Relaxed structures: R-3m Bi(01-15) on C2/c MgGeO3(11-1)

3 cells of Bi(01-15) on 2 of MgGeO3(11-1), with [3-411] along [101]; the film is strained by +1.4% and −4.2% in the plane and +0.5% along its normal. The learned potential PET-MAD placed the film on the substrate, for up to three pairs of terminations. DFT then relaxed up to 6 Å on each side of the interface, with the rest of the substrate held and the rest of the film rigid, and the same atoms of each slab alone.

The interface (Bi36Ge40Mg40O120), relaxed in r2SCAN+rVV10:
236
Lattice="-6.3247 7.7464 0 -6.7122 -7.7464 0 0 0 48" pbc="T T F"
O -5.037 -2.193 7.397
O -4.843 5.554 7.397
O -4.164 -4.707 7.546
O -3.97 3.039 7.546
Mg -8.942 -3.968 7.891
O -7.16 -3.325 7.944
O -9.838 0.271 7.943
O -3.32 0.271 7.943
Mg -8.748 3.779 7.891
O -6.966 4.421 7.944
Ge -5.527 -3.831 8.118
Ge -5.333 3.916 8.118
Ge -10.529 -1.198 8.368
Ge -4.011 -1.198 8.368
O -6.173 -5.726 8.8
O -5.98 2.02 8.8
O -9.266 -2.288 8.915
O -2.748 -2.288 8.915
Mg -7.333 -1.596 9.093
Mg -10.48 1.683 9.069
Mg -3.962 1.683 9.069
Mg -7.139 6.151 9.093
O -8.709 2.673 9.557
O -2.19 2.673 9.557
O -11.783 -0.895 9.681
O -5.264 -0.895 9.681
Ge -7.493 -6.075 9.885
Ge -7.299 1.671 9.885
O -4.981 -3.701 10.039
O -4.787 4.046 10.039
O -7.786 0.046 10.137
O -1.268 0.046 10.137
Mg -9.46 -3.338 10.623
Mg -2.942 -3.338 10.623
O -7.485 -2.644 10.87
O -7.292 5.102 10.87
O -10.55 1.109 11.171
O -4.032 1.109 11.171
Ge -6.217 -3.739 11.298
Ge -11.272 -0.538 11.341
Ge -4.753 -0.538 11.341
Ge -6.023 4.007 11.298
O -6.858 -5.383 11.486
O -6.664 2.364 11.486
O -9.993 -1.656 11.736
O -3.475 -1.656 11.736
Mg -7.996 -0.95 11.933
Mg -1.478 -0.95 11.933
O -9.407 3.454 12.346
O -2.888 3.454 12.346
O -12.614 -0.398 12.386
O -6.096 -0.398 12.386
Ge -9.764 1.816 12.628
Ge -3.246 1.816 12.628
O -5.684 -3.292 12.952
O -5.491 4.455 12.952
O -8.555 0.652 13.093
O -2.036 0.652 13.093
Mg -6.774 -6.441 13.332
Mg -6.581 1.306 13.332
Mg -10.175 -2.761 13.5
Mg -3.656 -2.761 13.5
O -8.2 -2.107 13.739
O -8.007 5.639 13.739
O -11.071 1.836 13.88
O -4.552 1.836 13.88
Ge -6.991 -3.271 14.204
Ge -6.797 4.475 14.204
O -7.436 -4.902 14.452
O -10.657 -1.076 14.493
O -4.138 -1.076 14.493
O -7.243 2.845 14.452
Mg -8.758 -0.472 14.866
Mg -2.239 -0.472 14.866
O -6.77 0.193 15.095
O -0.252 0.193 15.095
O -3.547 -3.798 15.399
O -3.354 3.948 15.399
Ge -12.016 -0.919 15.516
Ge -5.497 -0.919 15.516
Ge -10.574 2.288 15.562
Ge -4.055 2.288 15.562
O -6.199 -2.579 15.679
O -6.005 5.168 15.679
O -9.3 1.176 15.982
O -2.782 1.176 15.982
Mg -7.507 -5.905 16.212
Mg -7.313 1.841 16.212
O -5.608 -5.301 16.585
O -8.828 -1.475 16.626
O -2.31 -1.475 16.626
O -5.414 2.445 16.585
Ge -9.274 -3.106 16.874
Ge -2.755 -3.106 16.874
O -11.519 -0.467 17.198
O -5 -0.467 17.198
O -8.064 -4.27 17.339
O -7.87 3.476 17.339
Mg -6.09 -3.616 17.578
Mg -5.896 4.131 17.578
Mg -9.49 0.063 17.746
Mg -2.972 0.063 17.746
O -7.516 0.718 17.985
O -0.998 0.718 17.985
O -4.062 -3.085 18.125
O -3.868 4.661 18.125
Ge -6.307 -0.446 18.45
Ge -6.113 7.3 18.45
O -6.752 -2.077 18.698
O -9.972 1.749 18.739
O -3.454 1.749 18.739
O -6.558 5.669 18.698
Mg -8.267 -5.393 19.112
Mg -8.073 2.353 19.112
O -6.28 -4.728 19.341
O -6.086 3.018 19.341
O -9.382 -0.974 19.645
O -2.863 -0.974 19.645
Ge -10.083 -2.634 19.808
Ge -3.565 -2.634 19.808
Ge -11.331 1.906 19.762
Ge -4.813 1.906 19.762
O -12.033 0.246 19.924
O -5.514 0.246 19.924
O -8.81 -3.746 20.228
O -8.616 4 20.228
Mg -6.823 -3.081 20.458
Mg -6.629 4.666 20.458
O -4.924 -2.477 20.831
O -4.73 5.27 20.831
O -8.144 1.349 20.872
O -1.625 1.349 20.872
Ge -8.589 -0.281 21.119
Ge -2.071 -0.281 21.119
O -10.834 2.358 21.444
O -4.316 2.358 21.444
O -7.38 -1.445 21.585
O -7.186 6.301 21.585
Mg -11.924 -0.791 21.824
Mg -5.406 -0.791 21.824
Mg -9 -4.858 21.991
Mg -8.806 2.888 21.991
O -7.026 -4.204 22.23
O -6.832 3.542 22.23
O -9.896 -0.261 22.371
O -3.377 -0.261 22.371
Ge -5.815 -5.359 22.706
Ge -5.623 2.387 22.706
O -6.242 -6.993 22.945
O -6.053 0.753 22.925
O -9.492 -3.167 23.014
O -2.967 -3.162 23.005
Mg -7.578 -2.592 23.366
Mg -7.388 5.154 23.389
O -5.598 -1.914 23.59
O -5.409 5.835 23.609
O -2.135 1.849 23.892
O -8.681 1.861 23.873
Ge -4.332 -3.028 24.018
Ge -9.4 0.235 24.033
Ge -2.874 0.229 24.031
Ge -4.146 4.714 24.026
O -5.03 -4.679 24.179
O -4.836 3.064 24.182
O -8.129 -0.893 24.455
O -1.61 -0.89 24.501
Mg -12.638 -0.236 24.691
Mg -6.118 -0.229 24.662
O -10.736 0.298 25.099
O -4.217 0.315 25.074
O -7.669 -3.62 25.159
O -7.493 4.164 25.19
Ge -8.183 -5.232 25.484
Ge -8.031 2.545 25.474
O -10.369 -2.608 25.724
O -3.853 -2.595 25.711
O -6.705 1.419 25.823
O -6.874 -6.364 25.882
Mg -8.367 -2.032 26.086
Mg -1.854 -1.995 26.164
Mg -11.162 2.001 26.182
Mg -4.645 2.003 26.187
O -6.387 -1.48 26.445
O -6.169 6.306 26.538
O -9.262 2.415 26.663
O -2.705 2.402 26.69
Ge -5.15 -2.582 26.966
Ge -4.905 5.206 27.024
O -5.596 -4.2 27.37
O -8.654 -0.597 27.433
Mg -6.867 0.211 27.372
O -5.341 3.576 27.383
Mg -0.305 0.24 27.494
O -2.139 -0.568 27.63
O -4.983 0.68 27.699
O -11.403 0.79 27.898
O -4.369 -1.952 28.436
Ge -3.69 -0.275 28.403
Ge -10.058 -0.239 28.402
O -10.829 -1.881 28.477
Bi -8.851 -4.56 29.336
Bi -6.543 2.995 29.359
Bi -4.588 -4.74 29.555
Bi -6.811 -6.541 30.541
Bi -8.744 0.957 30.528
Bi -4.207 1.365 30.548
Bi -6.589 -1.506 31.547
Bi -2.32 -1.616 31.642
Bi -11.058 -1.503 31.618
Bi -8.815 -3.393 32.248
Bi -6.454 4.166 32.296
Bi -4.496 -3.489 32.51
Bi -6.837 -5.934 33.561
Bi -8.859 1.737 33.658
Bi -4.407 1.759 33.755
Bi -6.618 -0.224 34.334
Bi -11.039 -0.223 34.363
Bi -2.222 -0.246 34.357
Bi -8.86 -2.63 35.78
Bi -4.514 -2.63 35.78
Bi -6.494 5.116 35.78
Bi -6.692 -4.596 36.578
Bi -8.671 3.15 36.578
Bi -4.326 3.15 36.578
Bi -10.942 0.607 37.759
Bi -6.596 0.607 37.759
Bi -2.251 0.607 37.759
Bi -8.773 -1.33 38.524
Bi -4.428 -1.33 38.524
Bi -6.407 6.417 38.524
Bi -6.7 -3.953 39.67
Bi -8.679 3.793 39.67
Bi -4.334 3.793 39.67
Bi -10.851 1.886 40.513
Bi -6.505 1.886 40.513
Bi -2.159 1.886 40.513

The strained slab of R-3m Bi(01-15) alone (Bi36), relaxed in r2SCAN+rVV10:
36
Lattice="-6.3247 7.7464 0 -6.7122 -7.7464 0 0 0 24" pbc="T T F"
Bi -8.994 -4.765 6.602
Bi -4.648 -4.765 6.602
Bi -6.628 2.982 6.603
Bi -6.818 -6.693 7.416
Bi -8.796 1.054 7.417
Bi -4.451 1.054 7.415
Bi -11.066 -1.585 8.449
Bi -6.721 -1.585 8.449
Bi -2.375 -1.585 8.45
Bi -8.9 -3.48 9.327
Bi -4.555 -3.48 9.327
Bi -6.534 4.267 9.327
Bi -6.821 -5.992 10.412
Bi -8.8 1.755 10.413
Bi -4.454 1.755 10.412
Bi -10.975 -0.244 11.144
Bi -6.629 -0.243 11.145
Bi -2.283 -0.243 11.145
Bi -8.82 -2.633 12.733
Bi -4.475 -2.633 12.733
Bi -6.454 5.114 12.733
Bi -6.652 -4.599 13.53
Bi -8.632 3.147 13.53
Bi -4.286 3.147 13.53
Bi -10.902 0.605 14.711
Bi -6.556 0.605 14.711
Bi -2.211 0.605 14.711
Bi -8.734 -1.332 15.476
Bi -4.388 -1.332 15.476
Bi -6.367 6.414 15.476
Bi -6.66 -3.956 16.622
Bi -8.64 3.791 16.622
Bi -4.294 3.791 16.622
Bi -10.811 1.883 17.465
Bi -6.465 1.883 17.465
Bi -2.119 1.883 17.465
